Relaxed crystal structures

AgCdF6 (P-1), relaxed in r2SCAN+rVV10:
{"group": "P-1", "cell": {"a": 4.888, "b": 5.086, "c": 5.655, "alpha": 65.96, "beta": 64.12, "gamma": 62.12}, "sites": [["Ag", "1a", 0, 0, 0], ["Cd", "1h", 0.5, 0.5, 0.5], ["F", "2i", 0.0527, 0.7783, 0.7671], ["F", "2i", 0.2302, 0.5898, 0.2444], ["F", "2i", 0.4035, 0.0636, 0.7643]]}

TlNiF6 (R-3), relaxed in r2SCAN+rVV10:
{"group": "R-3", "cell": {"a": 5.013, "c": 13.995}, "sites": [["Tl", "3a", 0, 0, 0], ["Ni", "3b", 0, 0, 0.5], ["F", "18f", 0.0121, 0.3139, 0.4221]]}

CuSnF6 (P-1), relaxed in r2SCAN+rVV10:
{"group": "P-1", "cell": {"a": 4.923, "b": 4.946, "c": 5.377, "alpha": 63.74, "beta": 89.55, "gamma": 62.01}, "sites": [["Cu", "1a", 0, 0, 0], ["Sn", "1f", 0.5, 0, 0.5], ["F", "2i", 0.1096, 0.1379, 0.2484], ["F", "2i", 0.2413, 0.1532, 0.7507], ["F", "2i", 0.4196, 0.4731, 0.2632]]}

PbCuF6 (P-1), relaxed in r2SCAN+rVV10:
{"group": "P-1", "cell": {"a": 4.984, "b": 4.976, "c": 5.493, "alpha": 64.1, "beta": 89.6, "gamma": 62.33}, "sites": [["Pb", "1a", 0, 0, 0], ["Cu", "1f", 0.5, 0, 0.5], ["F", "2i", 0.0879, 0.5072, 0.2451], ["F", "2i", 0.2644, 0.8383, 0.7369], ["F", "2i", 0.4111, 0.8563, 0.2558]]}
